Relaxed structures from a DFT study of Cu on Si's site in SiO2 (P3221)

They can include metastable forms and reference structures, such as a clean host or a free molecule. Learned potentials proposed many of the starting structures, and made any amorphous part.

A periodic cell (CuO96Si47, charge -1, net moment 2 μB), relaxed in r2SCAN:
144
Lattice="-12.2978 4.2601 0 -2.4596 -12.7802 0 7.3787 4.2601 10.8319" pbc="T T T"
Si -6.066 -2.008 0.009
Si -1.171 -1.996 0.022
Si -8.529 2.265 0.012
O -2.17 -6.067 0.634
O -12.015 -5.995 0.613
O -7.078 -5.97 0.63
O -9.523 -1.754 0.637
O -4.625 -10.309 0.656
O -4.616 -1.754 0.665
O -12.008 2.525 0.651
O -7.076 2.503 0.665
O -9.549 -6.719 1.106
O -11.985 -2.49 1.145
O -4.624 1.724 1.147
O -2.148 -11.058 1.162
O -4.625 -6.712 1.194
O -7.069 -2.507 1.174
O -2.163 -2.487 1.207
O -9.543 1.772 1.166
Si -3.602 -10.802 1.806
Si -11.004 -6.503 1.766
Si -6.094 -6.485 1.806
Si -1.149 -6.534 1.789
Si -8.533 -2.261 1.806
Si -3.624 -2.242 1.845
Si -11.003 2.016 1.806
Si -6.066 1.988 1.823
O -11.523 -7.891 2.405
O -6.633 -7.871 2.417
O -9.052 -3.652 2.438
O 0.777 -3.63 2.445
O -1.648 0.591 2.449
O -1.641 -7.913 2.464
O -4.165 -3.61 2.506
O -6.609 0.614 2.467
O -10.931 -5.4 2.946
O -1.09 -5.402 2.946
O -3.517 -9.67 2.956
O -6.049 -5.376 2.982
O -8.478 -1.15 2.974
O -3.559 -1.113 2.998
O 1.357 -1.119 2.961
O -5.959 3.106 2.978
Si -7.497 -8.521 3.624
Si -2.592 -8.53 3.618
Si -9.986 -4.271 3.603
Si -0.157 -4.262 3.6
Si -7.561 0.009 3.63
Si -2.597 0.021 3.628
Si -9.984 4.276 3.59
Si -5.112 -4.249 3.652
O -3.537 -7.383 4.246
O -10.913 -3.12 4.248
O -8.529 1.138 4.241
O -3.488 1.204 4.244
O 1.385 1.171 4.234
O -8.454 -7.397 4.275
O -6.057 -3.128 4.318
O -1.099 -3.127 4.251
O -9.059 3.658 4.744
O -4.014 3.702 4.735
O -1.658 -9.129 4.795
O -9.059 -4.9 4.764
O -4.179 -4.901 4.802
O 0.778 -4.884 4.762
O -6.635 -0.625 4.79
O -1.661 -0.618 4.782
Si -8.523 -6.271 5.429
Si -3.642 -6.286 5.428
Si 1.303 -6.263 5.412
Si -1.15 -2.007 5.417
Si -8.47 2.291 5.4
Si -3.455 2.341 5.416
Si 1.356 2.27 5.418
Si -6.127 -1.99 5.471
O -6.968 2.576 5.85
O -1.905 2.557 5.884
O 2.835 2.513 6.016
O -7.062 -6.003 6.056
O -2.187 -6.023 6.075
O -9.553 -1.763 6.087
O -4.649 -1.76 6.076
O 0.314 -1.793 6.054
O -4.635 -6.818 6.587
O 0.283 -6.768 6.558
O -7.116 -2.492 6.648
O -2.169 -2.501 6.57
O 2.814 -2.433 6.587
O 0.427 1.762 6.641
O -7.044 6.032 6.62
O -4.245 1.896 6.711
Si -6.096 -6.555 7.232
Si -1.161 -6.51 7.222
Si 1.346 -2.258 7.211
Si -3.623 -2.246 7.222
Cu -5.989 1.852 7.222
Si -1.081 2.027 7.17
Si 3.776 1.98 7.222
Si -8.594 -2.311 7.274
O -6.899 0.364 7.731
O 3.179 -8.009 7.802
O 3.217 0.596 7.823
O -1.663 0.656 7.795
O -1.66 -7.889 7.886
O 0.843 -3.655 7.857
O -4.129 -3.632 7.874
O -4.219 4.867 7.856
O -5.984 -5.428 8.39
O -1.07 -5.377 8.368
O -3.531 -1.114 8.367
O 1.35 -1.146 8.388
O -1.076 3.131 8.356
O 3.784 3.061 8.427
O 3.657 -5.593 8.56
O -6.126 3.062 8.593
Si 2.274 -8.56 9.025
Si 4.619 -4.357 9.027
Si -5.066 -4.268 9.026
Si -0.114 -4.25 9.015
Si 2.313 -0.014 9.014
Si -2.593 0.051 8.973
Si -5.129 4.22 9.043
Si -0.147 4.26 9.032
O 1.356 -7.389 9.648
O -1.045 -3.091 9.642
O 3.719 -3.193 9.708
O -6.013 -3.131 9.661
O 1.394 1.135 9.68
O -3.52 1.173 9.653
O -6.018 5.414 9.699
O -1.079 5.404 9.681
O -1.642 -0.579 10.125
O -4.122 -4.872 10.192
O 0.783 -4.889 10.197
O -6.677 -0.638 10.199
O 3.253 -0.637 10.168
O 0.779 3.63 10.196
O 5.671 3.646 10.209
O -4.101 3.695 10.202
Si 1.303 -6.281 10.825
Si -6.099 -2.001 10.815
Si -1.143 -1.958 10.791
Si 3.749 -2.028 10.819
Si -3.606 2.292 10.813

A periodic cell (CuO96Si47, charge -2, net moment 1 μB), relaxed in r2SCAN:
144
Lattice="-12.2978 4.2601 0 -2.4596 -12.7802 0 7.3787 4.2601 10.8319" pbc="T T T"
Si -8.506 -6.266 0.01
Si -13.503 -6.166 0.049
Si -11.032 -2.012 0.011
O -11.962 -6.059 0.617
O -7.055 -5.971 0.64
O -9.564 -1.762 0.64
O -11.995 2.416 0.595
O -7.081 2.516 0.615
O -4.6 -10.407 0.686
O -2.175 -5.849 0.724
O -4.657 -1.728 0.673
O -7.103 -2.499 1.144
O -2.176 -2.469 1.134
O -4.63 1.694 1.078
O -2.083 -11.179 1.231
O -9.499 -6.759 1.186
O -4.573 -6.706 1.154
O -12.023 -2.466 1.197
O -9.525 1.756 1.159
Si -3.54 -10.854 1.818
Si -10.986 -6.531 1.784
Si -6.029 -6.495 1.778
Si -1.19 -6.465 1.83
Si -3.624 -2.253 1.801
Si -8.555 -2.248 1.801
Si -10.994 1.986 1.784
Si -6.059 1.99 1.758
O -11.493 -7.916 2.442
O -6.58 -7.881 2.394
O -9.062 -3.635 2.448
O -6.616 0.636 2.432
O -1.703 -7.825 2.517
O -4.11 -3.639 2.461
O -11.48 0.61 2.468
O -1.607 0.558 2.507
O -8.49 -1.113 2.948
O 1.345 -1.127 2.919
O -5.948 3.117 2.912
O -3.503 -9.695 2.959
O -10.93 -5.415 2.959
O -5.993 -5.404 2.975
O -1.064 -5.377 3.033
O -3.531 -1.151 2.982
Si -7.491 -8.51 3.568
Si -2.621 -8.528 3.628
Si -9.997 -4.273 3.604
Si -5.053 -4.264 3.614
Si -7.532 0.009 3.613
Si -2.592 -0.016 3.639
Si -10.008 4.264 3.577
Si -0.102 -4.253 3.653
O -8.437 -7.389 4.238
O -10.934 -3.133 4.249
O -5.991 -3.129 4.245
O 1.35 1.145 4.228
O -3.521 1.16 4.225
O -3.596 -7.439 4.323
O -1.002 -3.086 4.306
O -8.446 1.151 4.285
O -6.579 -0.661 4.717
O -9.095 3.646 4.744
O -4.061 3.671 4.708
O -1.671 -9.142 4.792
O -9.058 -4.908 4.751
O -4.116 -4.899 4.771
O 0.844 -4.879 4.801
O -1.708 -0.627 4.849
Si -8.539 -6.281 5.414
Si -3.629 -6.278 5.446
Si 1.353 -6.279 5.427
Si -6.091 -2.019 5.429
Si 1.298 2.241 5.413
Si -8.503 2.306 5.429
Si -3.598 2.284 5.39
Si -1.136 -1.993 5.489
O -9.484 -1.825 6.044
O -4.613 -1.787 6.043
O -2.133 2.514 6.039
O -7.042 2.669 5.985
O -7.089 -6.023 6.071
O -2.159 -6.042 6.072
O 2.758 2.446 6.065
O 0.29 -1.702 6.173
O -7.077 -2.608 6.547
O -4.606 1.819 6.53
O 0.316 -6.772 6.57
O -4.63 -6.717 6.635
O -2.164 -2.547 6.605
O 2.767 -2.418 6.583
O 0.297 1.74 6.58
O -7.09 5.977 6.562
Si -6.128 1.917 7.14
Si -1.13 -6.52 7.223
Si -3.634 -2.278 7.224
Si 3.755 1.929 7.232
Si -1.158 2.008 7.222
Si -6.103 -6.494 7.263
Si -8.534 -2.416 7.252
Si 1.35 -2.212 7.3
O -6.701 0.505 7.463
O -9.142 -3.903 7.628
O -1.651 -7.897 7.885
O -4.16 -3.654 7.876
O 0.832 -3.623 7.888
O 3.24 0.545 7.876
O -1.699 0.643 7.881
O -4.158 4.892 7.879
O -6.056 -5.366 8.42
O -1.044 -5.392 8.374
O -3.542 -1.152 8.374
O -5.981 3.022 8.351
O 3.79 3.005 8.435
O -1.078 3.14 8.377
O 1.369 -1.122 8.497
O 3.747 -5.867 8.583
Si 2.327 -8.6 8.941
Si -0.083 -4.277 9.041
Cu 4.549 -4.245 9.021
Si -2.628 -0.01 9.034
Si -5.107 4.188 8.993
Si -0.163 4.294 9.033
Si -5.13 -4.196 9.059
Si 2.298 0.054 9.105
O 3.811 -2.596 9.466
O 1.411 -7.452 9.615
O 1.332 1.273 9.585
O -1.11 5.456 9.629
O -1.031 -3.157 9.714
O -6.016 -3.018 9.668
O -3.563 1.109 9.706
O -6.061 5.32 9.652
O 5.758 3.599 10.102
O 0.852 -4.938 10.175
O -4.186 -4.844 10.214
O -1.67 -0.644 10.171
O -4.144 3.625 10.17
O 0.731 3.712 10.247
O 3.134 -0.335 10.431
O -6.714 -0.498 10.574
Si 1.366 -6.341 10.789
Si 3.771 -1.811 10.811
Si 6.216 2.214 10.781
Si 1.277 2.305 10.827
Si -1.171 6.554 10.818
